Relaxed surfaces of La2CoHfO6 (P21/c)

Miller indices refer to the conventional cell with roughly a = 8.1 Å, b = 5.7 Å, c = 5.8 Å, beta = 90.3°. A slab's termination, or an adsorbate's site, needn't be the most stable one. Unless it was free, the lattice is the bulk crystal's, which may come from another functional.

A (11-1) slab with O2H added as an adsorbate (Co12HHf12La24O74, net moment 3 μB), relaxed in r2SCAN+U with the first 34 atoms held:
123
Lattice="8.0366 0 0 0.4441 18.3822 0 0 0 26.4134" pbc="T T F"
O 6.053 0.544 6.738
O 2.258 9.735 6.738
O 1.838 6.46 7.161
O 6.076 15.651 7.16
La 7.781 1.839 7.549
La 3.985 11.029 7.549
O 1.906 0.808 7.617
O 6.146 10 7.622
La 4.124 1.718 7.654
La 0.328 10.909 7.654
O 6.712 6.163 7.794
O 4.396 7.74 7.762
O 2.916 15.354 7.793
O 0.599 16.932 7.762
O 5.836 3.261 7.959
Hf 2.4 8.11 7.986
O 2.04 12.452 7.959
Hf 6.64 17.301 7.986
Hf 6.334 8.033 8.21
Hf 2.538 17.225 8.209
O 2.693 3.72 8.27
O 6.933 12.912 8.27
La 4.478 5.262 8.582
La 0.683 14.453 8.584
O 0.325 8.587 8.656
O 4.564 17.779 8.656
La 0.692 5.37 8.761
La 4.933 14.56 8.761
O 6.794 0.68 9.296
O 2.997 9.871 9.296
O 0.197 3.18 9.734
O 2.652 6.854 9.731
O 4.437 12.372 9.734
O 6.892 16.045 9.731
Co 2.237 2.748 9.941
Co 6.474 11.939 9.937
Co 6.195 2.731 9.961
Co 2.397 11.923 9.957
O 4.187 2.138 10.135
O 0.387 11.327 10.13
O 6.039 7.845 10.188
O 2.243 17.033 10.193
O 5.643 4.766 10.616
O 1.836 13.958 10.611
La 3.871 0.024 11.091
La 8.115 9.211 11.085
La 7.935 0.049 11.199
O 2.494 4.393 11.241
O 0.224 6.125 11.183
La 4.14 9.237 11.196
O 6.728 13.584 11.25
O 4.463 15.303 11.187
O 1.782 1.458 11.5
O 6.025 10.653 11.497
Hf 2.273 6.392 11.709
Hf 6.259 6.389 11.727
Hf 2.461 15.574 11.732
Hf 6.508 15.585 11.713
O 2.687 11.353 11.947
O 6.498 2.172 11.958
O 4.272 6.739 12.243
O 1.997 8.385 12.19
O 6.243 17.583 12.174
La 0.365 3.601 12.258
La 4.602 12.775 12.259
O 0.474 15.928 12.263
La 4.359 3.519 12.43
La 0.552 12.694 12.416
O 6.818 7.998 12.884
O 3.044 17.162 12.906
O 6.462 4.984 13.313
O 2.65 14.132 13.288
O 4.123 1.398 13.448
Co 6.046 0.848 13.486
Co 2.082 0.906 13.485
Co 2.253 10.042 13.488
Co 6.311 10.084 13.483
O 0.317 10.564 13.468
O 1.848 5.835 13.629
O 6.09 15.052 13.648
O 0.017 0.521 13.715
O 4.259 9.729 13.691
O 1.702 2.956 14.037
O 5.932 12.13 14.05
La 4.038 7.499 14.685
La 8.249 16.676 14.699
O 4.182 4.502 14.817
La 0.241 7.376 14.792
O 0.362 13.626 14.804
La 4.459 16.544 14.834
O 6.223 18.144 15.14
O 2.026 8.973 15.152
Hf 6.192 4.728 15.305
Hf 2.376 13.863 15.276
O 2.252 0.251 15.386
Hf 2.171 4.56 15.391
O 6.446 9.383 15.409
Hf 6.397 13.738 15.4
O 4.358 13.985 15.548
O 0.13 4.803 15.561
La 0.338 1.755 15.898
O 6.198 2.809 15.89
O 6.061 6.688 15.88
La 4.565 10.91 15.923
O 2.39 11.962 15.936
O 2.196 15.769 15.89
La 4.102 1.578 16.009
La 0.285 10.763 15.994
O 2.433 6.403 16.209
O 6.661 15.598 16.233
O 2.284 2.982 16.665
O 6.51 12.165 16.671
O 4.262 8.71 16.839
O 8.468 17.967 16.933
Co 2.232 8.137 17.042
Co 6.233 8.259 16.989
O 8.238 8.477 17.001
Co 2.432 17.456 16.995
Co 6.477 17.363 17.071
O 4.479 17.732 17.144
O 5.99 7.857 18.695
O 7.114 7.311 19.382
H 6.653 6.81 20.068

A (11-1) slab with O2H added as an adsorbate (Co12HHf12La24O74, net moment 1 μB), relaxed in r2SCAN+U with the first 34 atoms held:
123
Lattice="8.0366 0 0 0.4441 18.3822 0 0 0 26.4134" pbc="T T F"
O 6.053 0.544 6.738
O 2.258 9.735 6.738
O 1.838 6.46 7.161
O 6.076 15.651 7.16
La 7.781 1.839 7.549
La 3.985 11.029 7.549
O 1.906 0.808 7.617
O 6.146 10 7.622
La 4.124 1.718 7.654
La 0.328 10.909 7.654
O 6.712 6.163 7.794
O 4.396 7.74 7.762
O 2.916 15.354 7.793
O 0.599 16.932 7.762
O 5.836 3.261 7.959
Hf 2.4 8.11 7.986
O 2.04 12.452 7.959
Hf 6.64 17.301 7.986
Hf 6.334 8.033 8.21
Hf 2.538 17.225 8.209
O 2.693 3.72 8.27
O 6.933 12.912 8.27
La 4.478 5.262 8.582
La 0.683 14.453 8.584
O 0.325 8.587 8.656
O 4.564 17.779 8.656
La 0.692 5.37 8.761
La 4.933 14.56 8.761
O 6.794 0.68 9.296
O 2.997 9.871 9.296
O 0.197 3.18 9.734
O 2.652 6.854 9.731
O 4.437 12.372 9.734
O 6.892 16.045 9.731
Co 2.236 2.747 9.937
Co 6.473 11.937 9.936
Co 6.196 2.731 9.959
Co 2.398 11.921 9.958
O 4.186 2.137 10.132
O 0.388 11.325 10.132
O 6.037 7.847 10.191
O 2.242 17.033 10.193
O 5.634 4.775 10.608
O 1.836 13.957 10.61
La 3.872 0.023 11.091
La 8.11 9.206 11.085
La 7.934 0.052 11.198
O 2.489 4.398 11.238
O 0.221 6.135 11.181
La 4.139 9.239 11.197
O 6.728 13.584 11.246
O 4.462 15.306 11.185
O 1.784 1.459 11.497
O 6.024 10.652 11.499
Hf 2.273 6.396 11.714
Hf 6.257 6.386 11.728
Hf 2.461 15.574 11.731
Hf 6.51 15.586 11.713
O 6.498 2.165 11.948
O 2.693 11.354 11.952
O 1.999 8.393 12.174
O 6.244 17.58 12.176
La 0.37 3.596 12.259
O 4.271 6.743 12.268
La 4.607 12.781 12.26
O 0.474 15.927 12.265
La 4.352 3.507 12.416
La 0.554 12.692 12.409
O 6.82 7.992 12.902
O 3.039 17.163 12.905
O 6.463 4.948 13.278
O 2.65 14.135 13.287
O 4.123 1.386 13.439
Co 2.083 0.91 13.485
Co 6.049 0.853 13.488
Co 2.25 10.032 13.482
Co 6.311 10.083 13.489
O 0.312 10.562 13.465
O 1.829 5.844 13.631
O 6.079 15.042 13.641
O 0.017 0.532 13.713
O 4.261 9.728 13.708
O 1.713 2.957 14.037
O 5.942 12.124 14.049
La 4.062 7.51 14.711
La 8.26 16.7 14.7
O 4.174 4.463 14.798
La 0.231 7.357 14.819
O 0.364 13.609 14.801
La 4.462 16.556 14.827
O 2.006 8.978 15.139
O 6.225 18.138 15.133
Hf 6.189 4.69 15.263
Hf 2.373 13.874 15.276
O 2.249 0.248 15.384
Hf 2.175 4.564 15.39
Hf 6.402 13.752 15.394
O 6.416 9.389 15.453
O 4.357 13.958 15.542
O 0.132 4.773 15.55
O 6.042 6.613 15.813
La 0.342 1.767 15.91
O 6.197 2.768 15.889
La 4.556 10.966 15.926
O 2.201 15.773 15.891
La 4.1 1.587 16.008
La 0.287 10.801 15.979
O 2.379 11.982 15.966
O 2.427 6.43 16.207
O 6.662 15.604 16.225
O 2.288 2.993 16.667
O 6.509 12.188 16.677
O 8.469 17.967 16.93
Co 2.233 8.19 17.041
Co 6.274 8.313 17.043
O 4.209 8.819 16.959
Co 2.438 17.462 16.998
O 0.236 8.577 17.057
Co 6.479 17.37 17.068
O 4.481 17.732 17.138
O 6.062 7.46 18.584
H 4.8 8.732 19.067
O 5.711 8.576 19.383

A (11-1) slab with O2H added as an adsorbate (Co12HHf12La24O74, net moment 3 μB), relaxed in r2SCAN+U with the first 34 atoms held:
123
Lattice="8.0366 0 0 0.4441 18.3822 0 0 0 26.4134" pbc="T T F"
O 6.053 0.544 6.738
O 2.258 9.735 6.738
O 1.838 6.46 7.161
O 6.076 15.651 7.16
La 7.781 1.839 7.549
La 3.985 11.029 7.549
O 1.906 0.808 7.617
O 6.146 10 7.622
La 4.124 1.718 7.654
La 0.328 10.909 7.654
O 6.712 6.163 7.794
O 4.396 7.74 7.762
O 2.916 15.354 7.793
O 0.599 16.932 7.762
O 5.836 3.261 7.959
Hf 2.4 8.11 7.986
O 2.04 12.452 7.959
Hf 6.64 17.301 7.986
Hf 6.334 8.033 8.21
Hf 2.538 17.225 8.209
O 2.693 3.72 8.27
O 6.933 12.912 8.27
La 4.478 5.262 8.582
La 0.683 14.453 8.584
O 0.325 8.587 8.656
O 4.564 17.779 8.656
La 0.692 5.37 8.761
La 4.933 14.56 8.761
O 6.794 0.68 9.296
O 2.997 9.871 9.296
O 0.197 3.18 9.734
O 2.652 6.854 9.731
O 4.437 12.372 9.734
O 6.892 16.045 9.731
Co 2.238 2.747 9.94
Co 6.475 11.938 9.937
Co 6.196 2.73 9.961
Co 2.396 11.923 9.958
O 4.189 2.138 10.135
O 0.388 11.325 10.13
O 6.038 7.846 10.188
O 2.242 17.032 10.193
O 5.642 4.77 10.617
O 1.836 13.956 10.612
La 3.872 0.024 11.091
La 8.115 9.209 11.083
La 7.935 0.049 11.199
O 2.495 4.394 11.237
O 0.224 6.132 11.183
La 4.141 9.24 11.197
O 6.729 13.584 11.248
O 4.462 15.304 11.183
O 1.783 1.458 11.498
O 6.028 10.652 11.495
Hf 2.276 6.392 11.709
Hf 6.259 6.389 11.726
Hf 2.46 15.573 11.732
Hf 6.508 15.586 11.714
O 6.5 2.173 11.958
O 2.686 11.353 11.951
O 1.996 8.385 12.191
O 6.244 17.582 12.173
La 0.368 3.602 12.259
O 4.273 6.741 12.251
La 4.601 12.784 12.253
O 0.473 15.928 12.265
La 4.359 3.515 12.429
La 0.55 12.691 12.418
O 6.812 8.003 12.888
O 3.043 17.162 12.905
O 6.469 4.987 13.312
O 2.651 14.134 13.288
O 4.126 1.394 13.445
Co 6.049 0.848 13.488
Co 2.085 0.905 13.485
Co 2.249 10.041 13.489
Co 6.316 10.085 13.481
O 0.315 10.56 13.478
O 1.847 5.827 13.625
O 6.074 15.048 13.643
O 0.019 0.521 13.715
O 4.262 9.732 13.69
O 1.709 2.953 14.033
O 5.936 12.131 14.04
La 4.055 7.501 14.689
La 8.253 16.677 14.703
O 4.19 4.492 14.809
La 0.244 7.363 14.782
O 0.359 13.65 14.792
La 4.46 16.546 14.834
O 6.225 18.142 15.138
O 2.039 8.973 15.15
Hf 6.198 4.727 15.303
Hf 2.37 13.864 15.275
O 2.256 0.249 15.387
Hf 2.18 4.555 15.386
O 6.425 9.403 15.426
Hf 6.399 13.741 15.396
O 4.354 13.955 15.546
O 0.139 4.799 15.561
La 0.342 1.754 15.901
O 6.205 2.803 15.886
O 6.067 6.683 15.875
La 4.559 10.938 15.884
O 2.369 11.961 15.932
O 2.203 15.768 15.894
La 4.109 1.578 16.012
La 0.275 10.742 16.016
O 2.463 6.397 16.2
O 6.651 15.599 16.228
O 2.29 2.98 16.66
O 6.506 12.169 16.667
O 4.251 8.732 16.898
O 8.47 17.962 16.93
Co 2.228 8.128 17.029
Co 6.235 8.271 16.995
O 0.222 8.444 16.967
Co 2.437 17.457 16.997
Co 6.479 17.365 17.072
O 4.482 17.732 17.145
O 6.112 7.686 18.728
O 6.15 9.13 18.741
H 5.189 9.327 18.72

A (11-1) slab with O2H added as an adsorbate (Co12HHf12La24O74, net moment 1 μB), relaxed in r2SCAN+U with the first 34 atoms held:
123
Lattice="8.0366 0 0 0.4441 18.3822 0 0 0 26.4134" pbc="T T F"
O 6.053 0.544 6.738
O 2.258 9.735 6.738
O 1.838 6.46 7.161
O 6.076 15.651 7.16
La 7.781 1.839 7.549
La 3.985 11.029 7.549
O 1.906 0.808 7.617
O 6.146 10 7.622
La 4.124 1.718 7.654
La 0.328 10.909 7.654
O 6.712 6.163 7.794
O 4.396 7.74 7.762
O 2.916 15.354 7.793
O 0.599 16.932 7.762
O 5.836 3.261 7.959
Hf 2.4 8.11 7.986
O 2.04 12.452 7.959
Hf 6.64 17.301 7.986
Hf 6.334 8.033 8.21
Hf 2.538 17.225 8.209
O 2.693 3.72 8.27
O 6.933 12.912 8.27
La 4.478 5.262 8.582
La 0.683 14.453 8.584
O 0.325 8.587 8.656
O 4.564 17.779 8.656
La 0.692 5.37 8.761
La 4.933 14.56 8.761
O 6.794 0.68 9.296
O 2.997 9.871 9.296
O 0.197 3.18 9.734
O 2.652 6.854 9.731
O 4.437 12.372 9.734
O 6.892 16.045 9.731
Co 2.231 2.748 9.938
Co 6.476 11.94 9.943
Co 6.192 2.728 9.955
Co 2.402 11.923 9.963
O 4.181 2.139 10.13
O 0.389 11.329 10.135
O 6.041 7.851 10.196
O 2.244 17.036 10.191
O 5.639 4.772 10.607
O 1.843 13.958 10.608
La 3.871 0.022 11.092
La 8.109 9.221 11.099
La 7.935 0.046 11.197
O 2.474 4.399 11.25
O 0.215 6.126 11.187
La 4.141 9.252 11.202
O 6.73 13.586 11.249
O 4.468 15.312 11.182
O 1.78 1.462 11.497
O 6.025 10.656 11.522
Hf 2.255 6.4 11.704
Hf 6.249 6.386 11.729
Hf 2.467 15.576 11.726
Hf 6.513 15.588 11.713
O 6.487 2.161 11.943
O 2.711 11.35 11.963
O 4.264 6.736 12.245
O 2.018 8.402 12.159
O 6.243 17.583 12.175
La 0.343 3.592 12.251
La 4.618 12.778 12.268
O 0.479 15.931 12.259
La 4.339 3.504 12.411
La 0.56 12.698 12.418
O 6.83 7.974 12.925
O 3.042 17.167 12.901
O 6.429 4.952 13.286
O 2.669 14.143 13.281
O 4.114 1.389 13.442
O 0.314 10.589 13.432
Co 2.071 0.914 13.484
Co 6.041 0.85 13.485
Co 2.239 10.033 13.5
Co 6.337 10.066 13.539
O 6.098 15.054 13.646
O 8.048 0.526 13.704
O 1.857 5.904 13.659
O 4.27 9.702 13.744
O 1.662 2.962 14.039
O 5.939 12.133 14.07
La 3.922 7.474 14.639
La 8.269 16.695 14.698
O 4.136 4.411 14.796
O 0.384 13.634 14.811
La 4.47 16.571 14.831
La 8.205 7.354 14.859
O 1.871 8.906 15.102
O 6.234 18.16 15.142
Hf 6.144 4.68 15.272
Hf 2.401 13.884 15.259
O 2.24 0.249 15.38
Hf 2.136 4.551 15.403
Hf 6.421 13.776 15.405
O 8.132 4.813 15.542
O 6.585 9.395 15.518
O 4.378 14.001 15.56
La 0.316 1.742 15.916
O 6.183 2.777 15.92
O 5.94 6.575 15.889
La 4.616 10.982 15.922
O 2.434 11.966 15.868
O 2.213 15.785 15.88
La 4.082 1.594 16.01
La 0.327 10.835 16.036
O 6.678 15.625 16.229
O 2.415 6.381 16.259
O 2.245 2.983 16.673
O 6.554 12.226 16.69
O 4.106 8.858 16.803
O 0.439 17.965 16.94
Co 5.943 8.217 17.049
Co 2.439 17.459 17.002
Co 2.368 8.132 17.102
Co 6.482 17.384 17.075
O 4.48 17.742 17.134
O 0.576 8.74 17.424
H 8.219 8.505 18.317
O 6.101 8.19 18.942
O 7.271 8.13 19.549

A (11-1) slab with O2H added as an adsorbate (Co12HHf12La24O74, net moment 1 μB), relaxed in r2SCAN+U with the first 34 atoms held:
123
Lattice="8.0366 0 0 0.4441 18.3822 0 0 0 26.4134" pbc="T T F"
O 6.053 0.544 6.738
O 2.258 9.735 6.738
O 1.838 6.46 7.161
O 6.076 15.651 7.16
La 7.781 1.839 7.549
La 3.985 11.029 7.549
O 1.906 0.808 7.617
O 6.146 10 7.622
La 4.124 1.718 7.654
La 0.328 10.909 7.654
O 6.712 6.163 7.794
O 4.396 7.74 7.762
O 2.916 15.354 7.793
O 0.599 16.932 7.762
O 5.836 3.261 7.959
Hf 2.4 8.11 7.986
O 2.04 12.452 7.959
Hf 6.64 17.301 7.986
Hf 6.334 8.033 8.21
Hf 2.538 17.225 8.209
O 2.693 3.72 8.27
O 6.933 12.912 8.27
La 4.478 5.262 8.582
La 0.683 14.453 8.584
O 0.325 8.587 8.656
O 4.564 17.779 8.656
La 0.692 5.37 8.761
La 4.933 14.56 8.761
O 6.794 0.68 9.296
O 2.997 9.871 9.296
O 0.197 3.18 9.734
O 2.652 6.854 9.731
O 4.437 12.372 9.734
O 6.892 16.045 9.731
Co 2.231 2.748 9.938
Co 6.476 11.94 9.943
Co 6.191 2.728 9.955
Co 2.402 11.922 9.962
O 4.181 2.139 10.131
O 0.39 11.33 10.135
O 6.04 7.851 10.195
O 2.244 17.037 10.191
O 5.638 4.771 10.608
O 1.844 13.958 10.608
La 3.871 0.022 11.092
La 8.109 9.223 11.098
La 7.934 0.046 11.197
O 0.215 6.126 11.188
La 4.141 9.252 11.203
O 6.731 13.585 11.248
O 4.468 15.312 11.182
O 2.474 4.399 11.25
O 1.78 1.463 11.498
O 6.024 10.657 11.524
Hf 2.255 6.4 11.704
Hf 6.248 6.386 11.728
Hf 2.467 15.577 11.725
Hf 6.513 15.587 11.712
O 6.486 2.161 11.944
O 2.711 11.349 11.965
O 4.263 6.737 12.246
O 2.017 8.402 12.16
O 6.242 17.582 12.177
La 0.343 3.592 12.25
La 4.618 12.778 12.267
O 0.479 15.93 12.259
La 4.339 3.506 12.411
La 0.561 12.699 12.417
O 6.829 7.977 12.921
O 3.042 17.167 12.9
O 6.429 4.954 13.287
O 2.669 14.144 13.28
O 4.113 1.39 13.445
O 0.314 10.59 13.431
Co 2.071 0.915 13.484
Co 6.039 0.85 13.485
Co 2.239 10.031 13.503
Co 6.338 10.068 13.541
O 6.098 15.051 13.644
O 8.047 0.527 13.704
O 1.853 5.905 13.658
O 4.271 9.696 13.749
O 1.66 2.963 14.04
O 5.936 12.131 14.072
La 3.92 7.468 14.646
La 8.271 16.697 14.697
O 4.135 4.421 14.797
La 8.2 7.356 14.846
O 0.384 13.625 14.815
La 4.47 16.572 14.828
O 1.863 8.905 15.109
O 6.234 18.161 15.143
Hf 6.144 4.682 15.275
Hf 2.403 13.884 15.258
O 2.238 0.25 15.38
Hf 2.135 4.552 15.403
Hf 6.419 13.775 15.404
O 8.131 4.812 15.541
O 6.6 9.389 15.522
O 4.379 14.008 15.561
La 0.314 1.745 15.914
O 6.179 2.78 15.928
O 5.942 6.578 15.888
La 4.618 10.972 15.926
O 2.443 11.966 15.866
O 2.212 15.785 15.878
La 4.081 1.593 16.013
La 0.332 10.843 16.037
O 6.681 15.624 16.227
O 2.406 6.383 16.262
O 2.245 2.983 16.672
O 6.55 12.224 16.691
O 4.11 8.845 16.8
O 0.438 17.967 16.94
Co 2.439 17.46 17.002
Co 2.36 8.137 17.108
Co 5.953 8.213 17.058
Co 6.482 17.382 17.074
O 4.48 17.74 17.133
O 0.595 8.793 17.473
H 8.239 8.573 18.369
O 6.094 8.247 18.952
O 7.252 8.207 19.579

A (11-1) slab with O2H added as an adsorbate (Co12HHf12La24O74, net moment 1 μB), relaxed in r2SCAN+U with the first 34 atoms held:
123
Lattice="8.0366 0 0 0.4441 18.3822 0 0 0 26.4134" pbc="T T F"
O 6.053 0.544 6.738
O 2.258 9.735 6.738
O 1.838 6.46 7.161
O 6.076 15.651 7.16
La 7.781 1.839 7.549
La 3.985 11.029 7.549
O 1.906 0.808 7.617
O 6.146 10 7.622
La 4.124 1.718 7.654
La 0.328 10.909 7.654
O 6.712 6.163 7.794
O 4.396 7.74 7.762
O 2.916 15.354 7.793
O 0.599 16.932 7.762
O 5.836 3.261 7.959
Hf 2.4 8.11 7.986
O 2.04 12.452 7.959
Hf 6.64 17.301 7.986
Hf 6.334 8.033 8.21
Hf 2.538 17.225 8.209
O 2.693 3.72 8.27
O 6.933 12.912 8.27
La 4.478 5.262 8.582
La 0.683 14.453 8.584
O 0.325 8.587 8.656
O 4.564 17.779 8.656
La 0.692 5.37 8.761
La 4.933 14.56 8.761
O 6.794 0.68 9.296
O 2.997 9.871 9.296
O 0.197 3.18 9.734
O 2.652 6.854 9.731
O 4.437 12.372 9.734
O 6.892 16.045 9.731
Co 2.237 2.745 9.939
Co 6.474 11.941 9.938
Co 6.194 2.721 9.956
Co 2.397 11.929 9.964
O 4.189 2.135 10.13
O 0.386 11.325 10.132
O 6.032 7.846 10.192
O 2.239 17.034 10.189
O 5.63 4.774 10.618
O 1.831 13.955 10.616
La 3.875 0.011 11.083
La 8.097 9.225 11.096
O 4.465 15.328 11.145
La 7.944 0.035 11.198
O 2.483 4.399 11.241
O 0.216 6.132 11.222
La 4.129 9.27 11.211
O 6.743 13.583 11.246
O 1.786 1.46 11.49
O 6.027 10.655 11.51
Hf 2.276 6.401 11.702
Hf 6.236 6.388 11.726
Hf 2.475 15.566 11.722
Hf 6.516 15.581 11.709
O 6.5 2.167 11.949
O 2.68 11.362 11.958
La 0.352 3.597 12.249
O 1.98 8.389 12.171
O 6.238 17.573 12.187
O 4.263 6.768 12.274
La 4.631 12.779 12.279
O 0.478 15.922 12.267
La 4.347 3.494 12.417
La 0.556 12.679 12.435
O 6.779 7.999 12.914
O 3.037 17.168 12.895
O 6.437 4.99 13.315
O 2.737 14.152 13.282
O 4.132 1.372 13.435
Co 6.065 0.844 13.473
Co 2.085 0.907 13.478
Co 2.256 10.047 13.52
Co 6.294 10.108 13.536
O 0.309 10.544 13.5
O 5.975 15.015 13.601
O 0.035 0.504 13.695
O 1.909 5.861 13.652
O 4.244 9.763 13.732
O 1.661 2.942 14.034
O 6.032 12.159 14.022
La 0.216 7.315 14.689
La 4.015 7.549 14.673
O 0.419 13.845 14.722
La 8.363 16.679 14.721
O 4.183 4.287 14.815
La 4.512 16.621 14.796
O 1.976 8.81 15.069
Hf 2.44 13.857 15.249
O 6.269 18.213 15.154
Hf 6.171 4.692 15.316
Hf 6.471 13.793 15.341
O 2.277 0.237 15.374
Hf 2.176 4.529 15.389
O 0.132 4.868 15.523
O 6.325 9.432 15.493
O 4.409 13.79 15.628
O 2.363 11.915 15.787
La 0.338 1.716 15.916
O 2.325 15.77 15.887
La 4.12 1.628 15.997
O 6.242 2.817 16.027
O 5.92 6.578 15.959
La 0.324 10.679 16.049
La 4.687 11.095 16.073
O 6.648 15.662 16.155
O 2.58 6.305 16.26
O 6.716 12.266 16.617
O 2.246 2.964 16.672
O 0.487 17.931 16.939
O 0.252 8.42 17.039
Co 2.511 17.455 17.01
Co 2.07 7.961 17.064
Co 6.367 8.187 17.073
Co 6.507 17.402 17.061
O 4.522 17.775 17.147
O 3.731 8.967 17.16
H 4.161 8.871 18.019
O 5.838 10.282 18.427
O 5.909 8.996 18.783

A (11-1) slab with O2H added as an adsorbate (Co12HHf12La24O74, net moment 1 μB), relaxed in r2SCAN+U with the first 34 atoms held:
123
Lattice="8.0366 0 0 0.4441 18.3822 0 0 0 26.4134" pbc="T T F"
O 6.053 0.544 6.738
O 2.258 9.735 6.738
O 1.838 6.46 7.161
O 6.076 15.651 7.16
La 7.781 1.839 7.549
La 3.985 11.029 7.549
O 1.906 0.808 7.617
O 6.146 10 7.622
La 4.124 1.718 7.654
La 0.328 10.909 7.654
O 6.712 6.163 7.794
O 4.396 7.74 7.762
O 2.916 15.354 7.793
O 0.599 16.932 7.762
O 5.836 3.261 7.959
Hf 2.4 8.11 7.986
O 2.04 12.452 7.959
Hf 6.64 17.301 7.986
Hf 6.334 8.033 8.21
Hf 2.538 17.225 8.209
O 2.693 3.72 8.27
O 6.933 12.912 8.27
La 4.478 5.262 8.582
La 0.683 14.453 8.584
O 0.325 8.587 8.656
O 4.564 17.779 8.656
La 0.692 5.37 8.761
La 4.933 14.56 8.761
O 6.794 0.68 9.296
O 2.997 9.871 9.296
O 0.197 3.18 9.734
O 2.652 6.854 9.731
O 4.437 12.372 9.734
O 6.892 16.045 9.731
Co 2.237 2.746 9.939
Co 6.474 11.937 9.936
Co 6.196 2.726 9.958
Co 2.395 11.927 9.961
O 4.189 2.136 10.131
O 0.387 11.324 10.132
O 6.035 7.846 10.194
O 2.238 17.036 10.19
O 5.632 4.777 10.617
O 1.829 13.957 10.613
La 3.873 0.017 11.086
La 8.101 9.216 11.092
La 7.938 0.043 11.2
O 2.488 4.398 11.236
O 0.219 6.136 11.207
La 4.136 9.259 11.201
O 6.735 13.584 11.245
O 4.462 15.317 11.16
O 1.785 1.46 11.495
O 6.029 10.652 11.502
Hf 2.279 6.399 11.706
Hf 6.247 6.388 11.733
Hf 2.465 15.572 11.721
Hf 6.511 15.584 11.712
O 6.502 2.165 11.951
O 2.681 11.365 11.953
O 1.991 8.391 12.162
O 6.238 17.575 12.182
La 0.363 3.6 12.254
O 4.268 6.762 12.281
La 4.62 12.782 12.264
O 0.473 15.922 12.268
La 4.352 3.498 12.417
La 0.547 12.682 12.424
O 6.795 7.993 12.924
O 3.038 17.167 12.895
O 6.449 4.975 13.305
O 2.699 14.149 13.276
O 4.129 1.376 13.438
Co 6.059 0.844 13.481
Co 2.082 0.905 13.482
Co 2.253 10.043 13.493
Co 6.308 10.089 13.521
O 0.305 10.54 13.477
O 1.877 5.838 13.636
O 6.01 15.026 13.622
O 0.027 0.505 13.706
O 4.258 9.773 13.712
O 1.672 2.942 14.04
O 6.011 12.148 14.022
La 0.247 7.316 14.742
La 4.048 7.541 14.692
La 8.309 16.677 14.718
O 4.183 4.332 14.809
O 0.384 13.775 14.753
La 4.487 16.597 14.807
O 2.016 8.855 15.062
O 6.249 18.174 15.146
Hf 2.404 13.865 15.242
Hf 6.181 4.687 15.301
O 2.271 0.241 15.38
Hf 2.182 4.538 15.391
Hf 6.438 13.769 15.372
O 0.136 4.842 15.538
O 6.329 9.429 15.508
O 4.377 13.818 15.587
O 2.347 11.922 15.776
La 0.343 1.729 15.919
O 5.951 6.579 15.924
La 4.606 11.057 15.933
O 2.28 15.77 15.883
La 4.114 1.614 16.003
O 6.233 2.794 15.979
La 0.297 10.698 16.007
O 2.534 6.358 16.219
O 6.634 15.628 16.194
O 6.6 12.205 16.649
O 2.264 2.972 16.671
O 0.463 17.934 16.932
O 0.297 8.482 17.021
Co 2.482 17.454 17.006
Co 2.142 8.056 17.068
Co 6.386 8.172 17.103
Co 6.489 17.385 17.069
O 4.503 17.757 17.145
O 3.879 8.969 17.158
H 4.19 8.844 18.117
O 6.106 8.352 18.986
O 4.899 8.584 19.466
